Relaxed point defects in SnS2 (Fd-3m)

Each is one defect in a periodic cell, named by the atoms that it adds and removes. Nearby atoms may have rearranged, and its site needn't be the most stable one. Unless it was free, the lattice is the bulk crystal's, which may come from another functional.

One interstitial S atom (S33Sn16, charge -2), loosely relaxed in r2SCAN:
49
Lattice="0 10.4399 0 -10.4399 0 0 0 0 10.4399" pbc="T T T"
S -7.802 0.032 0.027
Sn -7.762 2.642 0.04
S -5.218 2.583 0.02
S -7.745 5.197 0.024
Sn -10.333 0.09 0.077
S -10.245 2.696 0.065
Sn -5.179 5.109 0.061
S -2.572 5.136 0.079
S -0.12 7.978 0.063
S -2.218 0.769 0.721
S -2.608 7.838 2.519
Sn -7.777 0.039 2.631
S -5.233 0.008 2.578
S -7.698 2.617 2.622
S -5.122 5.182 2.629
Sn -5.226 7.785 2.576
S -10.267 0.068 2.686
Sn -10.299 2.697 2.7
S -10.417 5.31 2.727
Sn -2.553 5.308 2.707
S -7.823 7.908 2.658
S -2.533 2.792 2.78
Sn -5.192 0.054 5.107
S -2.591 0.076 5.145
S -7.748 0.03 5.181
S -5.123 2.622 5.184
S -10.348 7.85 5.243
Sn -7.773 7.879 5.244
S -5.2 7.911 5.176
S -10.4 2.721 5.321
Sn -2.543 2.7 5.309
Sn -10.389 5.282 5.291
S -7.809 5.298 5.299
S -2.535 5.285 5.295
Sn -2.679 10.33 7.645
S -5.266 10.409 7.605
S -2.628 2.493 7.847
Sn -5.242 2.586 7.785
S -7.764 7.825 7.826
S -2.596 7.76 7.759
S -7.833 2.682 7.887
S -5.209 5.189 7.915
S -10.334 5.255 7.859
Sn -7.771 5.253 7.884
Sn -10.397 7.873 7.86
S -0.146 0.066 7.964
S -3.416 10.085 10.087
Sn -2.657 7.636 10.348
S -5.254 7.598 10.402

One interstitial S atom (S33Sn16), loosely relaxed in r2SCAN:
49
Lattice="0 10.4399 0 -10.4399 0 0 0 0 10.4399" pbc="T T T"
S -10.327 2.482 0.001
Sn -2.644 7.84 0.021
S -0.041 7.839 0.039
S -2.595 5.259 0.062
S -9.437 4.731 2.192
S -7.674 2.405 2.494
S -5.278 5.176 2.522
Sn -7.765 10.349 2.541
Sn -10.326 2.463 2.622
S -2.451 2.704 2.609
Sn -2.773 5.229 2.649
Sn -5.296 7.769 2.577
S -2.773 7.832 2.61
S -5.216 10.321 2.579
S -10.377 10.394 2.596
S -7.846 7.809 2.653
S -0.32 6.008 2.912
S -2.589 0.01 5.219
S -5.147 2.518 5.173
Sn -2.583 2.579 5.2
S -0.016 2.757 5.173
S -2.722 5.152 5.242
S -7.965 5.279 5.199
S -5.279 7.802 5.171
S -7.753 10.395 5.151
Sn -5.175 10.376 5.17
Sn -7.849 7.852 5.269
Sn -0.154 5.337 5.403
S -10.431 7.922 5.43
Sn -7.772 5.155 7.731
S -2.598 2.538 7.762
S -7.749 2.56 7.779
Sn -5.178 2.561 7.754
S -5.176 5.134 7.758
S -7.798 7.751 7.827
S -5.143 10.425 7.752
Sn -2.566 10.398 7.812
S -10.4 5.228 7.901
Sn -10.376 7.826 7.938
S -2.541 7.83 7.898
S -10.421 10.384 7.878
Sn -7.751 2.483 10.349
S -5.179 2.579 10.322
S -7.683 5.107 10.251
Sn -5.151 5.167 10.328
S -5.2 7.742 10.424
Sn -10.411 10.412 10.425
S -7.824 10.351 10.401
S -2.565 10.391 10.405

One interstitial S atom (S33Sn16, charge +2), loosely relaxed in r2SCAN:
49
Lattice="0 10.4399 0 -10.4399 0 0 0 0 10.4399" pbc="T T T"
S -7.897 0.014 0.004
S -0.073 7.819 0.045
S -2.622 10.341 0.05
Sn -0.053 10.387 0.031
S -2.728 5.189 0.139
S -5.253 7.718 0.142
Sn -2.64 7.776 0.053
S -7.946 2.723 2.264
S -10.373 0.124 2.614
S -5.252 0.075 2.642
Sn -0.145 2.685 2.558
S -5.409 5.123 2.622
S -0.083 5.245 2.612
Sn -7.835 10.436 2.572
S -2.633 2.614 2.727
Sn -2.606 5.16 2.697
S -2.785 7.697 2.672
S -7.844 7.915 2.673
Sn -5.306 8.013 2.669
S -6.255 3.359 3.336
S -7.745 0.128 5.14
S -10.317 2.708 5.128
S -2.542 5.157 5.246
Sn -10.416 5.313 5.213
S -7.852 5.425 5.223
S -5.294 7.921 5.206
Sn -5.158 0.039 5.268
S -2.584 0.01 5.31
S -0.005 7.878 5.292
Sn -7.888 7.985 5.288
S -4.906 2.634 5.399
Sn -2.378 2.569 5.372
S -7.707 2.677 7.659
S -5.184 0.052 7.824
S -10.373 5.249 7.778
Sn -7.791 5.287 7.765
S -7.869 7.861 7.84
S -2.508 2.527 7.935
Sn -5.091 2.632 7.911
S -5.194 5.22 7.865
S -2.609 7.809 7.929
Sn -0.021 7.808 7.891
Sn -2.614 10.377 7.902
S -0.047 10.372 7.914
Sn -7.898 2.56 10.122
S -7.833 5.144 10.317
S -0.014 2.548 10.419
S -5.307 2.609 10.411
Sn -5.281 5.171 10.377

One interstitial S atom (S33Sn16, charge +4), loosely relaxed in r2SCAN:
49
Lattice="0 10.4399 0 -10.4399 0 0 0 0 10.4399" pbc="T T T"
S -7.788 0.072 0.016
Sn -8.01 2.61 0.001
S -0.021 2.605 0.001
S -2.613 5.199 0.001
Sn -5.204 5.354 -0.001
Sn -2.61 7.651 0.003
S -5.148 7.875 0.017
S -2.688 0.164 0.08
S -5.047 2.522 0.084
S -3.052 2.171 0.441
S -2.69 2.525 2.439
S -10.392 0.065 2.539
S -7.782 2.596 2.538
S -5.158 5.265 2.544
S -2.624 7.879 2.542
Sn -10.307 2.611 2.593
S -0.076 5.147 2.602
Sn -2.611 5.357 2.593
S -7.802 7.858 2.626
Sn -5.239 7.87 2.632
Sn -7.788 10.422 2.63
S -5.228 10.429 2.621
S -0.096 2.62 5.116
S -2.598 5.124 5.114
S -2.625 0.07 5.18
S -5.148 2.595 5.177
Sn -10.415 5.242 5.219
S -7.852 5.248 5.247
S -10.412 7.804 5.24
Sn -7.821 7.841 5.209
S -5.237 7.858 5.194
S -7.801 10.424 5.193
Sn -5.239 10.421 5.179
Sn -2.611 2.608 5.397
Sn -2.604 0.012 7.703
Sn -5.205 2.613 7.699
S -5.151 0.067 7.782
S -2.614 2.605 7.85
S -10.403 5.247 7.799
Sn -7.823 5.241 7.808
Sn -10.413 7.828 7.804
S -7.85 7.801 7.799
S -0.067 0.005 7.896
S -7.727 2.619 7.927
S -5.205 5.148 7.905
S -2.596 7.928 7.927
Sn -10.312 0.012 10.433
S -7.726 5.125 10.431
S -0.094 7.928 10.426

One interstitial S atom (S33Sn16, charge -1, atomic moments summing to 0.6 μB), loosely relaxed in r2SCAN:
49
Lattice="0 10.4399 0 -10.4399 0 0 0 0 10.4399" pbc="T T T"
S -7.813 0.032 0.027
Sn -7.768 2.639 0.039
S -7.748 5.191 0.025
S -0.128 7.97 0.032
Sn -10.34 0.089 0.085
S -10.254 2.695 0.093
Sn -5.185 5.102 0.058
S -2.582 5.141 0.078
S -2.224 0.747 0.743
S -2.633 7.843 2.503
Sn -7.778 0.043 2.629
S -7.72 2.629 2.619
S -5.125 5.203 2.63
Sn -5.229 7.787 2.578
S -5.229 10.425 2.569
S -10.271 0.091 2.697
Sn -10.301 2.7 2.701
S -10.403 5.292 2.724
Sn -2.548 5.308 2.702
S -7.8 7.9 2.665
S -2.512 2.784 2.782
Sn -5.184 0.061 5.105
S -2.586 0.078 5.144
S -7.737 0.026 5.176
S -5.124 2.636 5.207
Sn -7.773 7.878 5.249
S -5.204 7.91 5.16
S -10.401 2.725 5.296
Sn -2.546 2.702 5.31
Sn -10.38 5.292 5.292
S -7.804 5.3 5.307
S -2.521 5.287 5.291
S -10.347 7.866 5.272
Sn -2.674 10.336 7.639
S -5.269 10.427 7.607
S -2.565 7.753 7.75
S -2.646 2.503 7.847
Sn -5.238 2.583 7.788
S -7.799 7.836 7.833
S -7.808 2.671 7.89
S -5.201 5.167 7.906
S -10.337 5.279 7.864
Sn -7.767 5.251 7.887
Sn -10.398 7.869 7.863
S -0.138 0.035 7.964
S -3.411 10.085 10.076
Sn -2.665 7.636 10.335
S -5.223 2.569 10.434
S -5.257 7.597 10.425

One interstitial S atom (S33Sn16, charge +1, atomic moments summing to 0.7 μB), loosely relaxed in r2SCAN:
49
Lattice="0 10.4399 0 -10.4399 0 0 0 0 10.4399" pbc="T T T"
S -2.628 5.249 0.018
S -5.231 7.742 0.003
S -9.31 4.8 2.318
S -7.691 2.39 2.522
Sn -10.311 2.44 2.563
S -2.42 2.722 2.587
S -5.252 5.169 2.557
Sn -2.746 5.238 2.584
Sn -5.269 7.768 2.595
S -2.739 7.832 2.59
Sn -7.779 10.327 2.567
S -5.225 10.318 2.599
S -10.386 10.382 2.585
S -0.288 6.099 2.713
S -7.818 7.797 2.673
S -10.428 2.752 5.116
S -2.593 0.012 5.211
S -5.141 2.541 5.182
Sn -2.577 2.572 5.19
S -7.958 5.249 5.246
S -2.624 5.174 5.183
S -5.255 7.813 5.18
S -7.765 10.383 5.165
Sn -5.181 10.396 5.181
Sn -7.819 7.837 5.281
Sn -0.101 5.297 5.437
S -10.427 7.842 5.38
S -5.147 0 7.755
S -7.759 2.574 7.801
Sn -5.175 2.57 7.761
S -2.595 2.553 7.753
S -5.24 5.148 7.812
Sn -7.82 5.156 7.788
S -7.835 7.744 7.843
Sn -2.575 10.412 7.801
S -10.426 5.213 7.913
Sn -10.411 7.828 7.909
S -2.565 7.84 7.872
S -10.435 10.388 7.861
S -5.187 2.594 10.339
S -7.761 5.076 10.335
S -10.338 2.487 10.438
Sn -7.747 2.457 10.366
Sn -5.183 5.174 10.386
Sn -2.665 7.841 10.433
S -0.057 7.835 10.435
S -7.843 10.343 10.422
Sn -10.429 10.395 10.417
S -2.569 10.4 10.391

One interstitial S atom (S33Sn16, charge +3, atomic moments summing to 0.7 μB), relaxed in r2SCAN:
49
Lattice="0 10.4399 0 -10.4399 0 0 0 0 10.4399" pbc="T T T"
S -7.819 0.097 0.017
S -0.091 2.55 0.007
S -2.646 5.29 0.039
Sn -5.243 5.392 0.011
S -5.091 2.655 0.142
S -3.121 2.505 0.511
S -10.409 0.047 2.539
S -7.84 2.616 2.529
S -2.755 2.655 2.482
Sn -7.803 0.004 2.611
S -5.233 0.008 2.629
Sn -10.364 2.585 2.591
S -0.076 5.132 2.608
S -5.177 5.302 2.568
Sn -2.619 5.392 2.636
S -7.776 7.884 2.614
Sn -5.207 7.893 2.598
S -2.606 7.883 2.564
S -0.089 2.611 5.122
Sn -5.22 0.005 5.199
S -2.624 0.095 5.21
S -5.137 2.618 5.226
S -2.566 5.135 5.17
Sn -10.384 5.231 5.204
S -7.822 5.221 5.212
S -10.389 7.786 5.219
Sn -7.805 7.831 5.195
S -5.222 7.885 5.167
S -7.782 10.432 5.173
Sn -2.594 2.623 5.487
S -5.15 0.044 7.804
Sn -5.198 2.582 7.751
S -10.381 5.203 7.77
Sn -7.814 5.23 7.774
Sn -10.4 7.791 7.793
S -7.826 7.786 7.779
S -2.552 7.807 7.821
Sn -2.574 10.347 7.775
S -0.012 10.386 7.842
S -7.729 2.611 7.921
S -2.614 2.553 7.921
S -5.217 5.129 7.907
Sn -8.099 2.624 10.425
S -7.778 5.136 10.396
S -10.431 7.804 10.384
Sn -2.573 7.795 10.403
S -5.174 7.883 10.437
Sn -10.384 10.344 10.404
S -2.543 10.303 10.373
